Relaxed surfaces of Sr2CoNbO6 (Fm-3m)

Miller indices refer to the conventional cell with roughly a = 7.8 Å. A slab's termination, or an adsorbate's site, needn't be the most stable one. Unless it was free, the lattice is the bulk crystal's, which may come from another functional.

A (311) slab (10 Co, 10 Nb, 60 O and 20 Sr atoms), relaxed in r2SCAN:
100
Lattice="9.5062 0 0 3.1687 10.5095 0 0 0 27.1013" pbc="T T F"
O 2.103 5.027 6.66
Nb 3.371 4.754 7.891
O 4.711 6.077 8.162
O 3.959 3.044 8.298
O 8.998 3.04 8.311
Sr 9.616 5.628 8.287
Sr 7.958 0.358 8.439
O 3.239 0.525 8.442
O 10.516 8.328 8.353
Co 4.676 1.377 8.942
Co 6.346 6.555 8.973
O 7.077 4.979 9.229
Sr 1.591 2.039 9.338
O 6.432 2.242 9.306
O 7.93 7.433 9.267
O 2.3 5.072 9.392
O 3.769 10.179 9.423
O 8.708 10.27 9.358
Sr 3.122 7.772 9.574
Nb 7.951 3.257 9.864
Nb 9.444 8.568 9.903
Sr 6.282 9.625 10.444
O 5.574 7.137 10.453
O 8.75 1.638 10.638
O 4.141 1.707 10.661
O 9.46 4.401 10.657
O 10.314 6.907 10.675
O 11.011 9.602 10.727
Sr 4.829 4.191 10.751
Co 1.584 5.244 11.187
Co 12.66 10.477 11.167
O 1.62 0.873 11.667
O 7.043 3.526 11.744
O 2.346 3.561 11.671
O 3.224 6.128 11.666
O 8.551 8.803 11.722
Sr 6.33 0.92 11.759
Sr 7.952 6.195 11.766
O 3.898 8.834 11.764
Nb 3.132 1.904 12.377
Nb 4.722 7.177 12.411
Sr 9.465 2.894 12.838
O 5.615 5.486 12.89
O 10.425 5.47 12.947
Sr 11.016 8.12 12.897
O 3.964 0.24 13.02
O 8.803 0.301 12.966
O 4.701 2.936 13.036
O 6.295 8.162 13.038
Co 6.328 3.817 13.524
Co 7.912 9.072 13.524
O 7.954 4.697 14.012
O 8.691 7.393 14.028
O 9.529 9.981 14.009
O 2.231 2.163 14.101
O 3.852 7.333 14.081
O 7.04 2.148 14.157
Sr 3.191 4.74 14.209
Sr 4.808 10.023 14.15
Nb 7.933 0.457 14.637
Nb 9.523 5.73 14.671
Sr 4.704 1.438 15.281
O 5.613 4.107 15.304
Sr 6.326 6.714 15.289
O 7.273 9.34 15.325
O 11.926 9.309 15.284
O 9.431 1.506 15.381
O 10.31 4.073 15.376
O 11.036 6.761 15.38
Co 1.565 2.39 15.861
Co 3.164 7.666 15.88
Sr 7.826 3.442 16.297
O 4.813 8.541 16.32
O 2.342 0.727 16.373
O 3.195 3.233 16.39
O 8.514 5.926 16.387
O 3.905 5.996 16.409
O 7.081 0.496 16.595
Sr 9.542 8.518 16.603
Nb 6.38 9.575 17.145
Nb 4.705 4.376 17.184
Sr 3.196 10.371 17.474
O 2.549 7.964 17.624
O 0.849 2.561 17.656
O 6.224 5.392 17.741
Sr 11.064 5.595 17.709
O 7.116 7.873 17.69
O 4.726 0.2 17.78
O 5.578 2.655 17.818
Co 6.31 1.079 18.074
Co 7.98 6.257 18.105
O 9.417 7.108 18.605
Sr 4.697 7.276 18.608
O 3.658 4.594 18.736
O 8.696 4.59 18.75
O 5.308 9.815 18.694
Sr 3.039 2.006 18.76
O 7.944 1.556 18.885
Nb 9.285 2.88 19.157
O 1.046 2.606 20.387

A (311) slab (5 Co, 5 Nb, 30 O and 10 Sr atoms), relaxed in r2SCAN with the first 20 atoms held:
50
Lattice="5.4884 0 0 -2.7442 9.1015 0 0 0 26.5263" pbc="T T F"
Nb 2.744 7.447 11.21
Sr 2.744 4.137 11.795
O 0 4.151 11.766
O -1.349 8.709 11.805
O 1.349 8.709 11.805
Co 2.744 0.827 12.381
O 1.396 2.047 12.956
O 4.093 2.047 12.956
Sr 0 6.619 12.966
O 2.744 6.605 12.996
Nb 0 3.31 13.551
Sr 0 0 14.136
O 2.744 0.014 14.106
O 1.396 4.572 14.146
O 4.093 4.572 14.146
Co 2.744 5.792 14.721
O 0 2.468 15.336
Sr 2.744 2.482 15.306
O -1.396 7.012 15.296
O 1.396 7.012 15.296
Co 0 0.418 8
O 1.551 1.125 8.133
O 3.938 1.125 8.133
O 0 6.011 8.295
Sr 2.744 5.812 8.38
Nb 2.744 2.455 8.95
O 1.376 3.772 9.271
O 4.112 3.772 9.271
O 2.744 8.25 9.268
Sr 0 8.161 9.404
Co 0 5.012 9.888
O -1.372 6.19 10.55
O 1.372 6.19 10.55
O 2.744 1.699 10.634
Sr 0 1.733 10.788
Nb 0 8.246 15.956
O 2.744 4.876 16.349
O 1.344 0.459 16.409
O 4.144 0.459 16.409
Sr 0 4.906 16.7
Co 0 1.596 17.169
O 1.382 2.744 17.712
O 4.106 2.744 17.712
O 0 7.652 17.72
Sr 2.744 7.442 17.782
Nb 2.744 4.278 18.164
Sr 2.744 0.864 18.637
O 0 0.627 18.684
O -1.421 5.371 18.72
O 1.421 5.371 18.72

A (110) slab (4 Co, 4 Nb, 24 O and 8 Sr atoms), relaxed in r2SCAN:
40
Lattice="5.4884 0 0 0 7.7618 0 0 0 26.4236" pbc="T T F"
O 1.095 0 8.023
O 1.211 3.881 8.035
Sr 0.008 2.03 9.027
Sr 0.008 5.732 9.027
O 2.808 1.948 9.053
Co 2.598 3.881 9.121
O 2.808 5.813 9.053
Nb 2.543 0 9.156
O 4.29 0 10.297
O 4.281 3.881 10.307
O 1.517 0 10.702
O 1.602 3.881 10.651
Co 5.475 0 11.822
O 0.018 1.908 11.832
Sr 2.803 1.952 11.846
Nb 0.002 3.881 11.848
Sr 2.803 5.81 11.846
O 0.018 5.853 11.832
O 4.035 0 13.045
O 3.99 3.881 13.11
O 1.246 0 13.313
O 1.291 3.881 13.379
Nb 2.746 0 14.576
Sr 0.059 1.929 14.578
O 2.762 1.972 14.592
Co 2.73 3.881 14.602
Sr 0.059 5.832 14.578
O 2.762 5.789 14.592
O 4.262 3.881 15.722
O 4.346 0 15.773
O 1.537 0 16.117
O 1.546 3.881 16.126
Co 5.342 0 17.302
Nb 5.287 3.881 17.268
O 0.063 1.932 17.37
Sr 2.752 1.851 17.397
O 0.063 5.829 17.37
Sr 2.752 5.911 17.397
O 3.955 0 18.389
O 3.839 3.881 18.401

A (211) slab (7 Co, 7 Nb, 42 O and 14 Sr atoms), relaxed in r2SCAN:
70
Lattice="5.4884 0 0 0 13.4438 0 0 0 26.5176" pbc="T T F"
O 2.824 1.153 7.306
O 2.819 7.824 7.353
Sr 2.821 5.709 8.477
Co 2.822 8.96 8.548
Sr 2.823 12.355 8.527
O 0.078 12.55 8.634
Nb 2.822 2.311 8.675
O 0.077 5.825 8.651
O 1.389 3.421 9.071
O 4.254 3.421 9.073
O 1.525 10.136 9.244
O 4.123 10.134 9.241
Co 0.078 4.548 9.982
Sr 0.078 7.816 10.009
O 2.822 7.817 9.991
Nb 0.078 11.209 9.968
O 2.821 1.103 10.118
Sr 0.078 1.021 10.276
O 1.44 5.536 10.888
O 4.204 5.536 10.889
O 1.485 12.346 10.923
O 4.157 12.345 10.921
O 0.078 3.256 11.57
Nb 2.822 6.725 11.663
O 0.078 10.082 11.69
Sr 2.822 10.116 11.661
Co 2.822 13.408 11.711
Sr 2.822 3.448 11.779
O 1.429 7.87 12.441
O 4.215 7.87 12.441
O 1.476 1.064 12.503
O 4.167 1.064 12.503
Sr 0.078 12.241 13.229
O 2.822 12.314 13.229
Nb 0.078 2.241 13.259
O 2.822 5.611 13.289
Sr 0.078 5.684 13.289
Co 0.078 8.963 13.259
O 1.476 3.417 14.014
O 4.167 3.417 14.015
O 1.429 10.055 14.077
O 4.215 10.055 14.077
Sr 2.822 1.034 14.739
Co 2.822 4.517 14.806
O 0.078 7.843 14.828
O 0.078 1.225 14.948
Sr 2.822 7.809 14.856
Nb 2.822 11.2 14.855
O 1.485 5.579 15.595
O 4.157 5.58 15.596
O 1.44 12.389 15.629
O 4.204 12.389 15.629
Sr 0.078 3.461 16.242
O 2.821 3.379 16.399
Nb 0.078 6.716 16.55
Sr 0.078 10.109 16.508
O 2.822 10.108 16.527
Co 0.078 13.377 16.536
O 1.525 7.789 17.274
O 4.123 7.791 17.276
O 1.389 1.06 17.446
O 4.254 1.06 17.445
Nb 2.822 2.171 17.842
O 0.078 5.375 17.884
O 0.077 12.1 17.867
Sr 2.823 5.57 17.991
Co 2.822 8.965 17.97
Sr 2.821 12.216 18.04
O 2.824 3.328 19.212
O 2.819 10.101 19.165

A (100) slab (3 Co, 3 Nb, 18 O and 6 Sr atoms), relaxed in r2SCAN with the first 10 atoms held:
30
Lattice="5.4884 0 0 0 5.4884 0 0 0 25.1353" pbc="T T F"
Nb 0 0 11.581
O 1.396 1.396 11.581
O 4.093 1.396 11.581
Co 2.744 2.744 11.581
O 1.396 4.093 11.581
O 4.093 4.093 11.581
Sr 2.744 0 13.521
Sr 0 2.744 13.521
O 2.744 2.744 13.488
O 0 0 13.554
O 1.358 1.358 7.725
O 4.13 1.358 7.725
O 1.358 4.13 7.725
O 4.13 4.13 7.725
Co 0 0 7.784
Nb 2.744 2.744 7.791
Sr 2.744 0 9.526
Sr 0 2.744 9.526
O 0 0 9.593
O 2.744 2.744 9.671
Co 0 0 15.538
O 1.349 1.349 15.504
O 4.139 1.349 15.504
Nb 2.744 2.744 15.492
O 1.349 4.139 15.504
O 4.139 4.139 15.504
Sr 2.744 0 17.27
Sr 0 2.744 17.27
O 0 0 17.457
O 2.744 2.744 17.473
